Relaxed structures: P6/mmm YSi2(10-10) on Ia-3 Mg3P2(100)

9 cells of YSi2(10-10) on 1 of Mg3P2(100), with [1-210] along [001]; the film is strained by +0.4% and −1.9% in the plane and +1.6% along its normal. The learned potential PET-MAD placed the film on the substrate, for up to three pairs of terminations. DFT then relaxed up to 6 Å on each side of the interface, with the rest of the substrate held and the rest of the film rigid, and the same atoms of each slab alone.

The interface (96 Mg, 64 P, 72 Si and 36 Y atoms), relaxed in r2SCAN+rVV10:
268
Lattice="11.9685 0 0 0 11.9685 0 0 0 53.76" pbc="T T F"
Mg 1.485 1.611 6.782
Mg 4.47 10.342 6.778
P 2.983 11.966 7.656
P 0.35 3.331 7.797
P 5.632 8.647 7.808
P 8.976 5.99 8.164
Mg 7.565 7.767 9.047
Mg 10.392 4.217 9.051
Mg 4.261 1.356 9.408
Mg 1.698 4.597 9.396
Mg 4.291 7.371 9.402
Mg 1.712 10.609 9.408
Mg 0.852 1.823 9.842
Mg 5.124 10.152 9.85
Mg 7.656 4.766 9.869
Mg 10.297 7.209 9.871
P 5.912 0.278 10.848
P 2.979 2.977 10.834
P 3 8.988 10.832
P 0.073 11.697 10.85
P 9.076 2.985 10.853
P 0.076 5.738 10.878
P 5.911 6.229 10.883
P 8.88 8.987 10.854
Mg 10.562 1.402 12.121
Mg 4.61 4.517 12.127
Mg 1.372 7.45 12.129
Mg 7.386 10.569 12.119
Mg 7.442 1.782 12.321
Mg 10.511 10.192 12.323
Mg 10.22 4.593 12.398
Mg 7.734 7.379 12.399
Mg 4.261 1.326 12.469
Mg 1.722 10.645 12.469
Mg 1.426 4.266 12.551
Mg 4.558 7.702 12.552
P 8.976 0 13.57
P 2.992 5.984 13.57
P 5.702 2.992 13.853
P 11.686 2.992 13.853
P 0.283 8.976 13.853
P 6.267 8.976 13.853
P 2.992 0 14.135
P 8.976 5.984 14.135
Mg 1.438 1.75 15.214
Mg 7.422 4.234 15.214
Mg 10.531 7.735 15.214
Mg 4.546 10.218 15.214
Mg 10.218 1.361 15.291
Mg 4.234 4.624 15.291
Mg 1.75 7.345 15.291
Mg 7.735 10.608 15.291
Mg 4.624 1.438 15.603
Mg 10.608 4.546 15.603
Mg 7.345 7.422 15.603
Mg 1.361 10.531 15.603
P 0 0.283 16.845
P 2.992 2.992 16.845
P 8.976 2.992 16.845
P 5.984 5.702 16.845
P 0 6.267 16.845
P 2.992 8.976 16.845
P 8.976 8.976 16.845
P 5.984 11.686 16.845
Mg 7.345 1.438 18.087
Mg 1.361 4.546 18.087
Mg 4.624 7.422 18.087
Mg 10.608 10.531 18.087
Mg 1.75 1.361 18.399
Mg 7.735 4.624 18.399
Mg 10.218 7.345 18.399
Mg 4.234 10.608 18.399
Mg 10.531 1.75 18.477
Mg 4.546 4.234 18.477
Mg 1.438 7.735 18.477
Mg 7.422 10.218 18.477
P 8.976 0 19.555
P 2.992 5.984 19.555
P 0.283 2.992 19.837
P 6.267 2.992 19.837
P 5.702 8.976 19.837
P 11.686 8.976 19.837
P 2.992 0 20.12
P 8.976 5.984 20.12
Mg 4.546 1.75 21.198
Mg 10.531 4.234 21.198
Mg 7.422 7.735 21.198
Mg 1.438 10.218 21.198
Mg 7.735 1.361 21.275
Mg 1.75 4.624 21.275
Mg 4.234 7.345 21.275
Mg 10.218 10.608 21.275
Mg 1.361 1.438 21.588
Mg 7.345 4.546 21.588
Mg 10.608 7.422 21.588
Mg 4.624 10.531 21.588
P 5.984 0.283 22.829
P 2.992 2.992 22.829
P 8.976 2.992 22.829
P 0 5.702 22.829
P 5.984 6.267 22.829
P 2.992 8.976 22.829
P 8.976 8.976 22.829
P 0 11.686 22.829
Mg 10.608 1.438 24.071
Mg 4.624 4.546 24.071
Mg 1.361 7.422 24.071
Mg 7.345 10.531 24.071
Mg 4.234 1.361 24.384
Mg 10.218 4.624 24.384
Mg 7.735 7.345 24.384
Mg 1.75 10.608 24.384
Mg 7.422 1.75 24.461
Mg 1.438 4.234 24.461
Mg 4.546 7.735 24.461
Mg 10.531 10.218 24.461
P 8.976 0 25.539
P 2.992 5.984 25.539
P 5.702 2.992 25.822
P 11.686 2.992 25.822
P 0.283 8.976 25.822
P 6.267 8.976 25.822
P 2.992 0 26.104
P 8.976 5.984 26.104
Mg 10.242 1.342 27.201
Mg 7.425 4.252 27.155
Mg 10.513 7.731 27.198
Mg 7.708 10.629 27.246
Mg 1.467 1.757 27.252
Mg 4.213 4.599 27.276
Mg 1.747 7.351 27.3
Mg 4.529 10.199 27.294
Mg 10.644 4.594 27.541
Mg 7.303 7.387 27.527
Mg 4.578 1.417 27.616
Mg 1.431 10.532 27.576
P 0.02 0.274 28.726
P 2.99 3.019 28.807
P 2.959 8.945 28.83
P 5.992 11.65 28.797
P 9.023 3.121 28.86
P 6.033 5.685 28.863
P 11.877 6.304 28.938
P 8.876 8.84 28.938
Mg 10.62 10.486 29.748
Mg 4.373 7.23 29.849
Mg 7.312 1.452 29.85
Mg 1.601 4.742 29.865
Mg 10.609 1.682 30.122
Mg 7.4 10.351 30.325
Mg 7.602 4.532 30.429
Mg 4.474 4.092 30.541
Mg 10.293 7.46 30.538
Mg 1.515 7.883 30.62
P 9.084 0.025 31.152
P 3.012 5.97 31.505
P 6.323 2.932 31.857
P 11.604 8.965 32.036
Mg 11.01 11.373 32.628
Mg 8.445 1.84 32.697
Si 5.144 3.68 33.796
Si 0.911 7.94 33.768
Si 0.935 3.673 34.042
Si 8.987 7.819 34.114
Si 5.094 7.869 34.066
Si 5.065 11.804 34.112
Si 1.149 11.854 34.074
Si 9.041 3.88 34.193
Y 2.997 5.799 34.235
Si 8.912 11.713 34.279
Y 3.07 1.842 35.208
Y 7.002 5.803 35.215
Y 11.013 5.792 35.213
Y 3.032 9.773 35.177
Y 10.975 9.751 35.311
Y 6.961 1.799 35.441
Y 10.992 1.806 35.371
Y 6.987 9.757 35.352
Si 1.06 7.722 36.126
Si 4.957 3.936 36.152
Si 1.107 3.898 36.303
Si 4.927 7.669 36.328
Si 1.036 11.78 36.341
Si 9.004 7.739 36.396
Si 4.967 11.745 36.374
Si 8.989 3.8 36.471
Si 9.008 11.77 36.556
Si 11.084 7.762 37.545
Si 6.891 3.831 37.563
Si 11.076 3.807 37.58
Si 3.079 3.855 37.559
Si 2.936 7.731 37.554
Si 6.95 7.765 37.582
Si 2.995 11.773 37.578
Si 6.945 11.75 37.615
Si 11.061 11.765 37.602
Y 1.047 1.799 38.806
Y 4.993 1.802 38.802
Y 9.001 1.804 38.831
Y 1.04 5.78 38.813
Y 4.984 5.799 38.816
Y 9.004 5.784 38.784
Y 1.028 9.766 38.786
Y 4.971 9.777 38.81
Y 9.006 9.766 38.823
Si 3.014 3.794 39.901
Si 7.004 3.794 39.901
Si 10.993 3.794 39.901
Si 3.014 7.784 39.901
Si 7.004 7.784 39.901
Si 10.993 7.784 39.901
Si 3.014 11.773 39.901
Si 7.004 11.773 39.901
Si 10.993 11.773 39.901
Si 1.018 3.787 41.121
Si 5.008 3.787 41.121
Si 8.997 3.787 41.121
Si 1.018 7.777 41.121
Si 5.008 7.777 41.121
Si 8.997 7.777 41.121
Si 1.018 11.766 41.121
Si 5.008 11.766 41.121
Si 8.997 11.766 41.121
Y 3.014 1.796 42.229
Y 7.003 1.796 42.229
Y 10.992 1.796 42.229
Y 3.014 5.785 42.229
Y 7.003 5.785 42.229
Y 10.992 5.785 42.229
Y 3.014 9.775 42.229
Y 7.003 9.775 42.229
Y 10.992 9.775 42.229
Si 1.019 3.791 43.438
Si 5.009 3.791 43.438
Si 8.998 3.791 43.438
Si 1.019 7.78 43.438
Si 5.009 7.78 43.438
Si 8.998 7.78 43.438
Si 1.019 11.77 43.438
Si 5.009 11.77 43.438
Si 8.998 11.77 43.438
Si 3.016 3.794 44.672
Si 7.005 3.794 44.672
Si 10.995 3.794 44.672
Si 3.016 7.784 44.672
Si 7.005 7.784 44.672
Si 10.995 7.784 44.672
Si 3.016 11.773 44.672
Si 7.005 11.773 44.672
Si 10.995 11.773 44.672
Y 1.019 1.796 45.851
Y 5.008 1.796 45.851
Y 8.998 1.796 45.851
Y 1.019 5.785 45.851
Y 5.008 5.785 45.851
Y 8.998 5.785 45.851
Y 1.019 9.775 45.851
Y 5.008 9.775 45.851
Y 8.998 9.775 45.851
Si 3.01 3.788 46.951
Si 6.999 3.788 46.951
Si 10.989 3.788 46.951
Si 3.01 7.777 46.951
Si 6.999 7.777 46.951
Si 10.989 7.777 46.951
Si 3.01 11.767 46.951
Si 6.999 11.767 46.951
Si 10.989 11.767 46.951

The strained slab of P6/mmm YSi2(10-10) alone (72 Si and 36 Y atoms), relaxed in r2SCAN+rVV10:
108
Lattice="11.9685 0 0 0 11.9685 0 0 0 25.92" pbc="T T F"
Si 1.021 3.793 6.555
Si 5.01 3.793 6.555
Si 9 3.793 6.556
Si 1.021 7.783 6.555
Si 5.01 7.783 6.555
Si 9 7.783 6.556
Si 1.02 11.773 6.555
Si 5.01 11.773 6.555
Si 9 11.772 6.556
Y 3.016 1.799 7.671
Y 7.005 1.799 7.672
Y 10.995 1.799 7.672
Y 3.016 5.788 7.671
Y 7.005 5.788 7.671
Y 10.995 5.788 7.671
Y 3.016 9.778 7.671
Y 7.005 9.778 7.672
Y 10.995 9.778 7.671
Si 1.022 3.794 8.82
Si 5.011 3.794 8.82
Si 9.001 3.794 8.82
Si 1.022 7.784 8.82
Si 5.011 7.784 8.82
Si 9.001 7.784 8.82
Si 1.022 11.773 8.82
Si 5.011 11.773 8.82
Si 9.001 11.773 8.82
Si 3.016 3.792 10.036
Si 7.006 3.792 10.036
Si 10.995 3.792 10.036
Si 3.016 7.782 10.036
Si 7.006 7.782 10.036
Si 10.995 7.782 10.036
Si 3.016 11.771 10.036
Si 7.006 11.771 10.036
Si 10.995 11.771 10.036
Y 1.021 1.799 11.254
Y 5.01 1.799 11.254
Y 9 1.799 11.254
Y 1.021 5.788 11.254
Y 5.01 5.788 11.254
Y 9 5.788 11.254
Y 1.021 9.778 11.254
Y 5.01 9.778 11.254
Y 9 9.778 11.254
Si 3.015 3.796 12.351
Si 7.005 3.796 12.351
Si 10.994 3.796 12.351
Si 3.015 7.786 12.351
Si 7.005 7.786 12.351
Si 10.994 7.786 12.351
Si 3.015 11.775 12.351
Si 7.005 11.775 12.351
Si 10.994 11.775 12.351
Si 1.019 3.789 13.57
Si 5.009 3.789 13.57
Si 8.998 3.789 13.57
Si 1.019 7.779 13.57
Si 5.009 7.779 13.57
Si 8.998 7.779 13.57
Si 1.019 11.768 13.57
Si 5.009 11.768 13.57
Si 8.998 11.768 13.57
Y 3.014 1.798 14.679
Y 7.004 1.798 14.679
Y 10.993 1.798 14.679
Y 3.014 5.787 14.679
Y 7.004 5.787 14.679
Y 10.993 5.787 14.679
Y 3.014 9.777 14.679
Y 7.004 9.777 14.679
Y 10.993 9.777 14.679
Si 1.02 3.793 15.887
Si 5.01 3.793 15.887
Si 8.999 3.793 15.887
Si 1.02 7.782 15.887
Si 5.01 7.782 15.887
Si 8.999 7.782 15.887
Si 1.02 11.772 15.887
Si 5.01 11.772 15.887
Si 8.999 11.772 15.887
Si 3.017 3.796 17.121
Si 7.006 3.796 17.121
Si 10.996 3.796 17.121
Si 3.017 7.786 17.121
Si 7.006 7.786 17.121
Si 10.996 7.786 17.121
Si 3.017 11.775 17.121
Si 7.006 11.775 17.121
Si 10.996 11.775 17.121
Y 1.02 1.798 18.3
Y 5.009 1.798 18.3
Y 8.999 1.798 18.3
Y 1.02 5.787 18.3
Y 5.009 5.787 18.3
Y 8.999 5.787 18.3
Y 1.02 9.777 18.3
Y 5.009 9.777 18.3
Y 8.999 9.777 18.3
Si 3.011 3.79 19.4
Si 7 3.79 19.4
Si 10.99 3.79 19.4
Si 3.011 7.779 19.4
Si 7 7.779 19.4
Si 10.99 7.779 19.4
Si 3.011 11.769 19.4
Si 7 11.769 19.4
Si 10.99 11.769 19.4
